Relaxed structures: Fm-3m Ca(111) on Fd-3m YNi2(110)

8 cells of Ca(111) on 3 of YNi2(110), with [1-21] along [001]; the film is strained by +4.4% and −4.1% in the plane and +0.0% along its normal. The learned potential PET-MAD placed the film on the substrate, for up to three pairs of terminations. DFT then relaxed up to 6 Å on each side of the interface, with the rest of the substrate held and the rest of the film rigid, and the same atoms of each slab alone.

The interface (Ca32Ni60Y30), relaxed in r2SCAN+rVV10:
122
Lattice="0 7.101 0 -15.0634 0 0 0 0 35.84" pbc="T T F"
Y -15.055 1.999 6.565
Y -10.034 1.999 6.565
Y -5.013 1.999 6.565
Y -12.546 6.879 6.57
Y -7.525 6.879 6.57
Y -2.504 6.879 6.57
Ni -13.812 4.44 6.977
Ni -11.3 4.433 6.979
Ni -8.791 4.44 6.977
Ni -6.279 4.433 6.979
Ni -3.77 4.44 6.977
Ni -1.258 4.433 6.979
Ni -12.553 2.558 7.856
Ni -7.532 2.558 7.856
Ni -2.511 2.558 7.856
Ni -10.043 6.317 7.856
Ni -5.022 6.317 7.856
Ni -0.001 6.317 7.856
Ni -13.811 0.886 9.099
Ni -11.298 0.89 9.098
Ni -8.79 0.886 9.099
Ni -6.277 0.89 9.098
Ni -3.769 0.886 9.099
Ni -1.256 0.89 9.098
Y -15.06 3.53 9.241
Y -10.039 3.53 9.241
Y -5.018 3.53 9.241
Y -12.55 5.344 9.242
Y -7.529 5.344 9.242
Y -2.507 5.344 9.242
Ni -12.552 2.635 10.422
Ni -7.531 2.635 10.422
Ni -2.509 2.635 10.422
Ni -10.042 6.241 10.425
Ni -5.02 6.241 10.425
Ni 0.001 6.241 10.425
Y -12.553 0 11.675
Y -7.532 0 11.675
Y -2.511 0 11.675
Y -10.042 1.775 11.675
Y -5.021 1.775 11.675
Y 0 1.775 11.675
Ni -13.808 4.438 11.675
Ni -11.298 4.438 11.675
Ni -8.787 4.438 11.675
Ni -6.276 4.438 11.675
Ni -3.766 4.438 11.675
Ni -1.255 4.438 11.675
Ni -12.55 2.656 12.902
Ni -7.535 2.655 12.9
Ni -2.511 2.657 12.912
Ni -10.043 6.218 12.914
Ni -5.017 6.219 12.902
Ni -0.003 6.221 12.9
Ni -13.808 0.888 14.178
Ni -11.294 0.892 14.191
Ni -8.792 0.891 14.188
Ni -6.275 0.887 14.178
Ni -3.764 0.882 14.191
Ni -1.259 0.883 14.189
Y -15.054 3.528 14.189
Y -10.04 3.545 14.159
Y -5.033 3.525 14.189
Y -12.561 5.348 14.187
Y -7.522 5.348 14.191
Y -2.512 5.329 14.155
Ni -12.559 2.638 15.368
Ni -7.526 2.636 15.364
Ni -2.51 2.631 15.398
Ni -15.055 6.237 15.361
Ni -10.042 6.247 15.399
Ni -5.031 6.236 15.367
Ni -11.318 4.426 16.592
Ni -8.764 4.418 16.599
Ni -3.785 4.453 16.59
Ni -1.234 4.46 16.594
Ni -13.814 4.45 16.679
Ni -6.278 4.433 16.681
Y -0.047 1.862 16.841
Y -10.053 1.976 16.849
Y -2.518 6.905 16.835
Y -12.499 7.001 16.847
Y -7.578 7.016 16.841
Y -4.964 1.874 16.851
Ni -12.636 2.628 17.739
Ni -7.469 2.589 17.737
Ni -15.013 6.295 17.738
Ni -5.09 6.257 17.741
Ni -2.494 2.794 17.784
Ni -10.028 6.087 17.784
Ca -4.303 4.343 19.506
Ca -0.529 4.311 19.482
Ca -11.835 4.525 19.508
Ca -8.061 4.558 19.483
Ca -13.727 0.876 19.94
Ca -6.189 0.875 19.943
Ca -2.414 0.904 19.936
Ca -9.946 0.842 19.953
Ca -13.721 3.075 23.002
Ca -9.952 3.087 23.013
Ca -6.185 3.079 23.007
Ca -2.42 3.072 22.987
Ca -11.835 6.59 23.099
Ca -8.071 6.589 23.104
Ca -4.306 6.59 23.06
Ca -0.537 6.586 23.053
Ca -11.841 1.688 26.288
Ca -8.075 1.688 26.288
Ca -4.309 1.688 26.288
Ca -0.543 1.688 26.288
Ca -13.724 5.238 26.288
Ca -9.958 5.238 26.288
Ca -6.192 5.238 26.288
Ca -2.426 5.238 26.288
Ca -13.738 0.26 29.372
Ca -9.972 0.26 29.372
Ca -6.206 0.26 29.372
Ca -2.44 0.26 29.372
Ca -11.855 3.811 29.372
Ca -8.089 3.811 29.372
Ca -4.323 3.811 29.372
Ca -0.557 3.811 29.372

The strained slab of Fm-3m Ca(111) alone (Ca32), relaxed in r2SCAN+rVV10:
32
Lattice="0 7.101 0 -15.0634 0 0 0 0 22.4" pbc="T T F"
Ca -13.736 0.894 6.421
Ca -9.97 0.894 6.421
Ca -6.204 0.895 6.423
Ca -2.438 0.895 6.422
Ca -11.852 4.445 6.421
Ca -8.087 4.445 6.421
Ca -4.321 4.446 6.423
Ca -0.555 4.445 6.421
Ca -13.733 3.072 9.59
Ca -9.966 3.072 9.59
Ca -6.201 3.073 9.591
Ca -2.435 3.073 9.591
Ca -11.85 6.623 9.59
Ca -8.084 6.623 9.59
Ca -4.318 6.624 9.591
Ca -0.552 6.623 9.59
Ca -11.848 1.672 12.801
Ca -8.082 1.672 12.801
Ca -4.317 1.672 12.801
Ca -0.551 1.672 12.801
Ca -13.731 5.222 12.801
Ca -9.965 5.222 12.801
Ca -6.199 5.222 12.801
Ca -2.434 5.222 12.801
Ca -13.745 0.244 15.886
Ca -9.979 0.244 15.886
Ca -6.213 0.244 15.886
Ca -2.447 0.244 15.886
Ca -11.862 3.795 15.886
Ca -8.096 3.795 15.886
Ca -4.33 3.795 15.886
Ca -0.565 3.795 15.886

The interface (Ca32Ni60Y30), relaxed in r2SCAN+rVV10:
122
Lattice="0 7.101 0 -15.0634 0 0 0 0 38.4" pbc="T T F"
Ni -12.546 2.671 7.463
Ni -7.525 2.671 7.463
Ni -2.504 2.671 7.463
Y -15.058 3.332 8.139
Y -10.037 3.332 8.139
Y -5.016 3.332 8.139
Y -12.546 5.503 8.195
Y -7.525 5.503 8.195
Y -2.504 5.503 8.195
Ni -13.812 0.883 8.628
Ni -11.294 0.885 8.628
Ni -8.791 0.883 8.628
Ni -6.273 0.885 8.628
Ni -3.77 0.883 8.628
Ni -1.252 0.885 8.628
Ni -10.041 6.11 9.565
Ni -5.02 6.11 9.565
Ni 0.001 6.11 9.565
Ni -12.553 2.714 9.732
Ni -7.532 2.714 9.732
Ni -2.51 2.714 9.732
Ni -13.811 4.45 10.849
Ni -11.297 4.448 10.85
Ni -8.79 4.45 10.849
Ni -6.276 4.448 10.85
Ni -3.769 4.45 10.849
Ni -1.254 4.448 10.85
Y -15.061 1.809 10.93
Y -10.04 1.809 10.93
Y -5.019 1.809 10.93
Y -12.551 7.068 10.919
Y -7.529 7.068 10.919
Y -2.508 7.068 10.919
Ni -10.041 6.202 12.138
Ni -5.02 6.202 12.138
Ni 0.001 6.202 12.138
Ni -12.552 2.682 12.18
Ni -7.531 2.682 12.18
Ni -2.51 2.682 12.18
Ni -13.808 0.888 13.396
Ni -11.298 0.888 13.396
Ni -8.787 0.888 13.396
Ni -6.276 0.888 13.396
Ni -3.766 0.888 13.396
Ni -1.255 0.888 13.396
Y -10.042 3.55 13.396
Y -5.021 3.55 13.396
Y 0 3.55 13.396
Y -12.553 5.326 13.396
Y -7.532 5.326 13.396
Y -2.511 5.326 13.396
Ni -12.545 2.682 14.63
Ni -7.534 2.678 14.641
Ni -2.515 2.687 14.634
Ni -15.061 6.196 14.653
Ni -10.037 6.193 14.672
Ni -5.028 6.196 14.665
Y -10.03 1.773 15.84
Y -2.505 7.099 15.84
Y -15.053 1.815 15.864
Y -5.04 1.795 15.855
Ni -13.797 4.44 15.944
Ni -11.297 4.435 15.941
Ni -3.768 4.445 15.942
Ni -1.26 4.446 15.94
Y -12.562 7.085 15.876
Y -7.526 7.081 15.919
Ni -8.777 4.428 15.953
Ni -6.288 4.431 15.957
Ni -12.552 2.692 17.096
Ni -7.529 2.67 17.134
Ni -2.511 2.709 17.103
Ni -15.053 6.172 17.175
Ni -10.033 6.179 17.198
Ni -5.037 6.184 17.192
Ni -3.775 0.889 18.197
Ni -1.246 0.887 18.205
Ni -13.801 0.907 18.285
Ni -11.289 0.893 18.253
Ni -8.807 0.911 18.372
Ni -6.269 0.931 18.401
Y -10.055 3.358 18.477
Y -4.991 3.387 18.522
Y -12.535 5.475 18.512
Y -2.518 5.48 18.46
Y -0.015 3.422 18.558
Y -7.533 5.489 18.551
Ni -2.476 2.534 19.447
Ni -12.594 2.692 19.451
Ni -7.533 2.903 19.523
Ca -0.201 0.555 20.792
Ca -4.178 0.671 20.947
Ca -11.447 0.801 21.12
Ca -7.806 0.873 21.262
Ca -9.616 4.353 21.646
Ca -2.182 3.972 21.74
Ca -5.988 4.243 21.72
Ca -13.369 4.072 21.76
Ca -2.148 6.517 24.522
Ca -13.43 6.529 24.579
Ca -9.67 6.516 24.675
Ca -5.916 6.519 24.655
Ca -11.513 2.907 24.79
Ca -7.806 2.924 24.787
Ca -4.065 2.889 24.797
Ca -0.247 2.891 24.815
Ca -13.443 1.565 27.938
Ca -9.677 1.565 27.938
Ca -5.911 1.565 27.938
Ca -2.145 1.565 27.938
Ca -11.56 5.115 27.938
Ca -7.794 5.115 27.938
Ca -4.028 5.115 27.938
Ca -0.262 5.115 27.938
Ca -11.573 0.137 31.022
Ca -7.808 0.137 31.022
Ca -4.042 0.137 31.022
Ca -0.276 0.137 31.022
Ca -13.456 3.688 31.022
Ca -9.69 3.688 31.022
Ca -5.925 3.688 31.022
Ca -2.159 3.688 31.022

The interface (Ca32Ni60Y30), relaxed in r2SCAN+rVV10:
122
Lattice="0 7.101 0 -15.0634 0 0 0 0 38.4" pbc="T T F"
Ni -12.548 2.611 7.535
Ni -7.527 2.611 7.535
Ni -2.506 2.611 7.535
Ni -15.06 6.273 7.534
Ni -10.039 6.273 7.534
Ni -5.018 6.273 7.534
Y -15.059 3.391 8.164
Y -10.038 3.391 8.164
Y -5.017 3.391 8.164
Y -12.548 5.486 8.164
Y -7.527 5.486 8.164
Y -2.505 5.486 8.164
Ni -13.809 0.889 8.69
Ni -11.298 0.889 8.689
Ni -8.787 0.889 8.69
Ni -6.277 0.889 8.689
Ni -3.766 0.889 8.69
Ni -1.256 0.889 8.689
Ni -12.553 2.728 9.82
Ni -7.532 2.728 9.82
Ni -2.511 2.728 9.82
Ni -10.042 6.15 9.819
Ni -5.021 6.15 9.819
Ni 0 6.15 9.819
Y -10.041 1.818 11.004
Y -5.02 1.818 11.004
Y 0.001 1.818 11.004
Ni -13.809 4.44 10.993
Ni -11.3 4.438 10.994
Ni -8.788 4.44 10.993
Ni -6.279 4.438 10.994
Ni -3.767 4.44 10.993
Ni -1.258 4.438 10.994
Y -12.55 7.058 11.003
Y -7.529 7.058 11.003
Y -2.508 7.058 11.003
Ni -12.553 2.669 12.282
Ni -7.532 2.669 12.282
Ni -2.511 2.669 12.282
Ni -10.042 6.208 12.28
Ni -5.021 6.208 12.28
Ni 0 6.208 12.28
Ni -13.808 0.888 13.509
Ni -11.298 0.888 13.509
Ni -8.787 0.888 13.509
Ni -6.276 0.888 13.509
Ni -3.766 0.888 13.509
Ni -1.255 0.888 13.509
Y -10.042 3.55 13.509
Y -5.021 3.55 13.509
Y 0 3.55 13.509
Y -12.553 5.326 13.509
Y -7.532 5.326 13.509
Y -2.511 5.326 13.509
Ni -12.557 2.686 14.777
Ni -7.527 2.686 14.777
Ni -2.51 2.699 14.785
Ni -15.055 6.19 14.778
Ni -10.042 6.179 14.785
Ni -5.029 6.19 14.778
Y -2.511 0.009 15.914
Y -10.042 1.764 15.917
Y -15.047 1.802 15.953
Y -5.037 1.802 15.954
Y -12.562 7.065 15.966
Y -7.521 7.066 15.966
Ni -13.804 4.438 16.102
Ni -11.306 4.423 16.071
Ni -8.778 4.423 16.071
Ni -6.28 4.438 16.103
Ni -3.777 4.457 16.066
Ni -1.244 4.457 16.066
Ni -12.545 2.684 17.323
Ni -7.539 2.685 17.323
Ni -2.51 2.777 17.325
Ni -10.042 6.112 17.331
Ni -15.061 6.19 17.333
Ni -5.021 6.19 17.336
Ni -11.262 0.853 18.291
Ni -8.822 0.852 18.29
Ni -3.731 0.936 18.264
Ni -1.288 0.936 18.264
Ni -13.798 0.889 18.378
Ni -6.289 0.889 18.377
Y -10.043 3.378 18.49
Y -2.506 5.497 18.494
Y -15.044 3.372 18.598
Y -5.037 3.374 18.598
Y -12.547 5.519 18.638
Y -7.535 5.518 18.639
Ca -4.564 0.304 20.763
Ca -0.473 0.323 20.774
Ca -8.053 1.442 20.864
Ca -12.048 1.455 20.858
Ca -2.518 3.525 21.483
Ca -10.046 5.149 21.581
Ca -13.88 4.447 21.876
Ca -6.213 4.435 21.886
Ca -2.525 6.642 24.191
Ca -6.338 6.941 24.548
Ca -13.774 6.938 24.557
Ca -11.887 3.333 24.724
Ca -8.222 3.333 24.725
Ca -10.056 6.973 24.695
Ca -4.398 3.159 24.772
Ca -0.643 3.157 24.765
Ca -13.825 1.932 27.87
Ca -10.059 1.932 27.87
Ca -6.293 1.932 27.87
Ca -2.527 1.932 27.87
Ca -11.942 5.483 27.87
Ca -8.176 5.483 27.87
Ca -4.41 5.483 27.87
Ca -0.644 5.483 27.87
Ca -11.956 0.505 30.954
Ca -8.19 0.505 30.954
Ca -4.424 0.505 30.954
Ca -0.658 0.505 30.954
Ca -13.839 4.055 30.954
Ca -10.073 4.055 30.954
Ca -6.307 4.055 30.954
Ca -2.541 4.055 30.954
